Relaxed structures: amorphous Si43.5Al40.5Y16 oxide

A learned potential made each cell by melting and quenching, and set its density. DFT then relaxed only the atoms.

A cell of the glass (Al12O50Si13Y4), relaxed in r2SCAN:
79
Lattice="10.1693 0 0 0 10.1693 0 0 0 10.1693" pbc="T T T"
O 3.227 4.821 0.256
O 9.946 7.35 0.251
O 7.293 0.877 0.445
Al 0.964 1.09 0.412
Al 4.211 1.622 0.44
O 2.516 1.849 0.463
O 9.696 2.044 0.496
Al 6.398 3.604 0.547
O 4.788 7.328 0.613
Si 4.1 8.757 0.573
O 0.77 5.011 0.65
Al 0.965 8.611 0.674
Al 4.262 5.816 1.315
Si 8.408 1.664 1.381
O 5.797 4.964 1.457
O 7.56 3.012 1.743
O 8.624 5.907 1.712
Si 0.088 6.185 1.653
O 0.884 10.049 1.783
O 4.749 2.312 1.964
O 3.85 9.422 1.979
O 1.203 7.426 2.075
Y 2.022 3.73 2.33
O 8.841 0.826 2.712
O 3.281 5.768 2.774
O 0.942 2.09 3.083
O 0.587 5.341 3.126
Si 0.275 0.638 3.155
Y 7.309 4.895 3.184
Si 4.699 2.191 3.63
Al 2.059 6.806 3.557
Al 4.354 9.195 3.652
O 5.736 8.136 3.874
O 4.615 0.686 4.143
O 3.389 3.084 4.134
O 5.983 3.019 4.229
O 2.931 8.342 4.286
O 7.933 6.675 4.49
O 0.541 9.947 4.481
O 8.352 3.924 4.87
O 0.963 7.074 5.003
Si 6.659 7.543 5.053
Al 1.499 8.724 5.277
Al 7.242 2.707 5.424
Y 9.693 5.554 5.474
O 7.622 1.093 5.728
Al 3.046 3.71 5.772
O 3.449 5.385 5.931
O 5.852 6.374 5.878
O 1.265 3.755 6.114
O 7.028 8.693 6.116
Si 4.558 6.138 6.814
Si 7.64 10.044 6.755
O 4.087 2.858 6.956
O 1.632 8.876 7.082
O 6.741 3.375 7.191
O 9.089 9.651 7.293
O 1.092 1.457 7.474
Si 0.751 2.997 7.473
O 4.072 7.499 7.506
O 9.291 3.176 7.625
O 8.5 5.648 7.571
Al 0.483 10.056 7.806
Si 5.175 3.486 7.925
O 6.704 0.343 8.049
Si 8.058 4.152 7.972
O 5.027 5.095 8.046
Al 2.54 7.81 8.211
O 1.77 6.316 8.63
O 1.495 3.717 8.716
O 5.234 2.796 9.487
O 7.506 4.295 9.489
O 0.611 9.874 9.536
Si 1.854 5.033 9.573
Si 6.627 9.997 9.569
Y 8.036 6.651 9.778
O 7.092 8.508 9.759
O 2.684 8.552 9.908
O 4.935 10.107 10.002

A cell of the glass (Al11O50Si13Y5), relaxed in r2SCAN:
79
Lattice="10.2073 0 0 0 10.2073 0 0 0 10.2073" pbc="T T T"
Si 7.888 4.192 0.02
Y 0.104 6.697 0.273
O 3.711 3.855 0.497
Si 3.71 5.481 0.567
O 2.593 0.932 0.812
Al 2.317 2.754 0.788
O 1.238 8.772 0.988
O 2.383 6.186 1.211
O 8.765 9.366 1.204
O 5.018 6.127 1.313
O 7.801 4.839 1.491
Y 5.724 8.386 1.92
O 3.538 8.771 2.149
Al 6.362 5.479 2.309
Al 2.873 0.189 2.449
O 1.798 3.148 2.404
Al 2.167 7.558 2.374
Al 10.06 9.047 2.392
O 0.243 7.231 2.519
O 7.111 7.016 2.766
O 9.484 2.942 2.944
O 4.176 1.118 3.006
O 6.579 2.315 2.968
O 1.262 10.081 3.316
O 6.404 9.928 3.425
Si 0.716 3.162 3.589
Si 5.609 1.256 3.671
O 5.649 4.912 3.774
O 8.899 8.824 3.793
Al 8.06 2.595 3.856
Y 8.984 6.448 4.078
O 2.429 7.386 4.099
O 0.641 4.599 4.489
Si 7.754 9.77 4.455
O 8.253 1.049 4.706
O 0.996 2.056 4.743
O 7.904 4.129 4.777
Si 1.223 0.464 4.952
Si 6.465 4.811 5.153
O 4.786 7.41 5.237
O 5.558 1.424 5.251
Si 3.19 7.098 5.458
O 2.665 0.31 5.646
O 7.109 6.343 5.573
O 7.106 8.91 5.713
O 0.168 9.854 5.819
Si 1.062 5.265 5.95
O 2.675 5.581 5.933
O 0.114 6.609 5.96
Si 6.178 7.602 6.076
O 5.622 4.309 6.39
O 2.795 7.896 6.844
Al 5.433 1.41 6.928
Al 3.085 0.534 7.317
O 0.776 4.405 7.302
Y 0.327 8.46 7.374
O 3.903 2.13 7.572
O 5.849 7.562 7.648
O 4.813 10.07 7.57
O 6.689 2.017 7.962
O 9.357 2.543 8.014
Y 4.917 3.992 8.324
O 1.854 10.06 8.413
Al 3.001 7.245 8.483
Si 0.164 3.662 8.61
Si 8.086 1.842 8.742
Al 5.336 8.849 8.688
O 8.44 0.27 8.925
O 1.33 7.112 8.856
O 3.793 5.826 9.144
O 9.015 8.005 9.177
O 6.662 4.649 9.339
O 3.761 8.542 9.52
O 1.278 3.14 9.626
O 9.399 4.708 9.556
Si 8.214 9.21 9.913
O 6.547 8.997 10.016
Al 2.325 9.637 10.049
O 8 2.56 10.201

A cell of the glass (Al13O53Si13Y5), relaxed in r2SCAN:
84
Lattice="10.3807 0 0 0 10.3807 0 0 0 10.3807" pbc="T T T"
O 7.677 3.706 0.044
O 8.738 6.503 0.035
Al 6.638 2.075 0.125
O 1.297 2.832 0.104
O 5.728 0.465 0.181
O 0.734 5.594 0.242
Y 6.7 5.795 0.163
Al 4.18 1.304 0.385
O 5.038 2.903 0.358
Al 4.098 7.074 0.471
O 0.025 8.565 0.604
Si 0.961 4.129 0.996
O 4.648 5.47 1.036
Al 10.117 6.869 1.092
Al 4.107 3.805 1.665
O 7.529 1.939 1.766
Al 8.312 3.591 1.754
O 9.985 3.935 1.838
O 3.53 1.886 1.926
O 2.313 4.393 1.908
O 3.446 7.709 2.003
O 7.232 4.926 2.429
O 10.379 7.092 2.801
Y 10.377 9.52 2.893
O 7.835 9.657 2.935
O 1.842 0.047 2.987
O 9.589 1.098 3.046
Si 8.006 0.935 3.083
O 4.357 10.123 3.119
Si 3.159 0.89 3.165
Si 4.166 8.528 3.228
O 4.44 3.999 3.431
O 5.596 7.861 3.516
Y 2.768 5.797 3.589
Si 7.354 5.396 4.018
O 8.048 6.917 4.11
Al 7.123 8.516 4.071
O 7.236 1.496 4.344
O 8.637 4.403 4.371
O 3.097 8.075 4.435
O 3.254 1.809 4.477
Al 9.915 6.89 4.553
Si 4.097 3.164 4.848
O 0.995 5.873 4.888
O 9.934 8.571 5.12
O 6.302 5.298 5.229
O 2.964 4.275 5.357
O 6.88 9.313 5.626
O 5.204 2.766 5.916
Si 9.052 4.24 5.916
Si 2.972 8.596 6.045
O 0.135 3.465 6.059
Al 1.463 4.684 6.119
O 4.403 9.288 6.327
Y 6.797 1.319 6.391
O 1.715 9.492 6.382
O 9.29 5.745 6.482
Al 10.344 9.496 6.629
O 8.032 3.258 6.729
O 9.518 0.694 6.834
O 2.971 7.178 6.796
Si 5.887 8.792 6.821
Al 5.933 5.545 6.974
O 6.087 7.264 7.165
Al 10.21 2.213 7.375
O 4.397 5.217 7.757
O 1.659 5.312 7.773
O 1.391 1.983 8.028
Si 3.112 6.134 8.033
O 6.225 9.771 8.06
O 7.073 4.973 8.337
O 10.059 8.586 8.269
Si 7.876 3.533 8.585
O 9.523 3.589 8.578
Y 9.999 6.042 8.606
O 7.08 2.109 8.729
Si 1.448 1.486 9.547
O 3.089 6.88 9.452
Si 9.762 9.408 9.708
O 0.159 0.475 9.773
Al 6.455 9.4 9.784
O 2.844 0.76 9.868
O 8.186 9.573 9.979
O 5.671 7.86 10.366

A cell of the glass (Al12O50Si13Y4), relaxed in r2SCAN:
79
Lattice="10.1693 0 0 0 10.1693 0 0 0 10.1693" pbc="T T T"
Y 10.144 8.665 0.563
O 5.756 4.056 0.694
O 1.071 6.856 0.83
Al 3.017 0.348 0.9
O 4.011 1.779 0.939
Y 0.163 2.867 0.898
O 8.243 3.664 1.037
O 7.979 7.987 1.059
O 1.268 0.652 1.201
Si 4.803 2.978 1.577
Y 4.533 6.012 1.757
O 1.205 4.368 1.934
O 3.272 9.532 2.314
O 4.003 4.029 2.442
Al 7.145 4.086 2.357
O 6.15 2.454 2.554
Al 7.242 8.446 2.589
O 6.479 5.698 2.709
O 7.417 0.007 2.772
O 5.467 8.156 2.77
O 10.136 8.984 2.842
Al 0.712 0.418 2.89
O 9.943 1.933 2.921
Si 1.443 5.262 3.206
O 2.808 6.208 3.32
Si 4.363 9.21 3.435
Si 6.521 1.092 3.499
O 0.227 6.164 3.76
O 5.114 0.419 3.918
O 7.992 7.53 3.97
Al 9.784 7.751 4.044
O 7.665 4.229 4.155
Al 7.023 6.037 4.415
O 1.357 0.56 4.522
O 1.651 4.108 4.461
O 3.706 8.463 4.705
O 7.335 1.747 4.751
Al 3.453 6.793 4.863
Y 0.145 2.377 4.999
O 4.966 5.864 5.151
Si 7.432 3.214 5.452
O 0.366 8.229 5.674
Si 2.139 4.423 5.992
Al 1.167 9.845 6.02
O 2.192 6.105 6.07
O 6.074 3.573 6.216
O 7.239 5.984 6.177
O 8.757 3.271 6.338
O 3.619 3.946 6.3
Si 5.019 4.767 6.397
O 10.131 0.8 6.691
O 1.075 3.633 6.855
Al 0.744 6.953 6.855
O 2.506 9.687 7.036
O 9.618 5.774 7.096
O 7.687 0.673 7.602
Si 8.036 6.005 7.567
O 4.956 0.33 7.761
Al 9.788 3.98 7.916
O 5.053 5.45 7.864
O 4.16 7.904 7.919
Si 9.24 0.888 8.082
Si 3.692 9.5 8.088
O 7.955 4.626 8.515
O 1.194 7.216 8.484
O 7.818 7.302 8.452
Si 6.353 0.656 8.573
O 9.532 2.381 8.791
Si 4.431 6.61 8.824
O 9.657 9.931 9.124
O 6.412 2.124 9.236
O 0.68 4.687 9.328
O 6.459 9.637 9.646
O 3.166 9.66 9.596
O 3.17 5.951 9.676
Si 1.462 6.096 9.653
Al 7.154 3.573 9.757
Al 6.959 8.009 9.791
O 5.499 6.946 10.013

A cell of the glass (Al11O48Si12Y5), relaxed in r2SCAN:
76
Lattice="10.0667 0 0 0 10.0667 0 0 0 10.0667" pbc="T T T"
Al 9.73 2.099 0.114
O 9.999 0.397 0.308
O 6.031 1.059 0.27
Si 3.137 4.357 0.396
O 6.985 7.087 0.516
O 1.68 8.416 0.529
O 1.75 5.312 0.684
O 4.452 5.108 0.904
Al 3.013 1.29 1.302
O 2.961 3.046 1.335
Si 0.729 9.541 1.313
Al 8.522 7.126 1.415
O 9.763 3.052 1.677
Al 0.577 4.576 1.827
Si 6.08 1.255 1.866
O 9.197 5.582 1.885
O 1.796 0.372 2.139
O 9.576 8.698 2.135
O 4.53 0.783 2.285
O 6.118 2.867 2.34
Al 5.09 4.465 2.39
O 7.246 0.42 2.591
Y 8.17 3.81 2.993
O 7.619 7.561 3.04
O 6.456 5.304 3.092
Al 8.24 9.212 3.35
O 1.25 4.861 3.398
O 3.921 4.752 3.603
Al 4.228 0.351 4.018
Si 7.082 6.431 4.115
O 3.487 8.871 4.051
Si 2.536 5.068 4.289
O 3.669 1.895 4.656
O 8.279 5.483 4.73
O 1.012 2.064 4.773
O 8.263 2.501 4.776
O 5.684 0.324 5.013
O 2.604 6.521 5.125
O 8.5 9.174 5.075
O 6.192 7.095 5.255
Si 2.749 8.197 5.292
Si 2.413 2.413 5.53
O 2.509 4.087 5.636
O 1.355 8.892 5.61
Si 9.689 2.332 5.651
Y 6.181 2.293 5.808
Al 9.868 9.49 6.173
O 9.968 3.754 6.309
Al 8.805 4.992 6.366
Y 6.144 8.864 6.455
O 9.57 1.076 6.604
O 3.773 8.276 6.6
O 4.989 4.055 6.744
O 2.565 1.814 7.016
O 7.435 4.212 7.133
Y 3.41 5.604 7.192
O 9.421 6.265 7.31
O 6.388 1.145 7.645
O 9.883 8.795 7.786
Si 6.061 4.41 7.918
Si 9.106 7.5 8.242
O 7.47 7.809 8.154
O 5.653 5.923 8.428
O 2.325 6.881 8.565
Y 3.047 8.997 8.644
Al 2.356 2.358 8.651
O 3.176 4.008 8.869
O 5.116 8.393 8.93
Si 6.703 1.875 9.088
O 5.93 3.333 9.104
Si 6.259 7.298 9.196
O 0.883 2.854 9.285
O 8.189 2.208 9.453
O 3.032 0.969 9.616
O 9.561 7.097 9.8
Al 1.277 6.841 9.934

A cell of the glass (Al13O53Si13Y5), relaxed in r2SCAN:
84
Lattice="10.3807 0 0 0 10.3807 0 0 0 10.3807" pbc="T T T"
Si 1.077 1.554 0.581
O 6.542 5.705 0.696
O 8.87 4.456 0.763
Y 2.864 9.21 0.964
O 9.055 9.411 0.976
O 0.702 2.941 1.252
O 6.485 9.751 1.535
Si 7.819 5.29 1.673
O 1.268 0.393 1.777
O 3.606 4.915 1.861
Si 8.087 10.24 2.039
O 8.501 6.66 2.122
O 8.251 1.431 2.236
O 4.193 7.904 2.315
Al 9.296 8.153 2.35
O 4.066 0.116 2.541
Y 1.612 4.069 2.712
O 7.33 4.316 2.868
Al 3.805 6.309 2.932
Al 5.237 9.237 2.872
O 0.507 7.951 3.018
O 8.363 9.298 3.313
Al 1.123 0.843 3.534
O 2.316 2.204 3.527
Al 3.894 1.435 3.683
Al 8.77 2.233 3.734
O 5.226 2.599 3.692
O 2.206 6.142 3.681
Al 5.872 4.199 3.771
O 9.993 3.612 3.979
O 5.066 5.764 4.026
Si 0.978 7.049 4.276
O 9.961 1.028 4.37
O 5.847 9.128 4.455
O 1.953 10.16 4.578
O 10.183 6.031 4.779
O 7.642 1.759 5.032
O 4.371 1.042 5.342
Si 10.219 4.496 5.365
Al 5.981 2.217 5.501
O 6.035 4.072 5.586
O 1.504 7.853 5.566
Al 5.37 5.721 5.823
Al 9.021 0.487 5.894
Si 6.425 8.847 5.931
O 1.311 4.315 6.032
Si 1.57 9.443 5.961
O 6.131 7.256 6.277
O 7.852 9.521 6.268
O 9.05 4.077 6.39
O 3.848 5.761 6.665
O 0.164 9.879 6.667
Si 4.281 0.441 6.866
O 2.946 9.577 6.876
O 5.309 9.48 7.055
O 5.708 1.563 7.174
Al 2.356 5.001 7.253
O 9.133 1.559 7.364
Si 8.913 3.13 7.737
O 3.357 1.355 7.882
Y 4.066 7.695 7.907
O 1.806 6.507 8.035
O 7.473 3.294 8.443
O 2.845 3.927 8.648
Al 6.322 2.06 8.751
O 9.982 3.844 8.777
O 5.465 6.358 8.86
Y 9.562 9.779 9.016
Si 3.367 2.424 9.068
O 8.612 6.159 9.157
O 6.853 0.622 9.615
O 4.895 2.803 9.581
Al 7.016 6.688 9.59
Si 1.495 6.947 9.566
O 7.125 8.445 9.638
O 0.952 8.47 9.736
O 0.142 0.99 9.814
Si 9.585 5.038 9.809
O 4.618 9.394 9.992
Y 4.458 5.042 10.248
O 3.014 7.027 10.197
Si 6.201 9.651 10.205
O 2.613 1.717 10.328
O 0.589 5.803 10.297
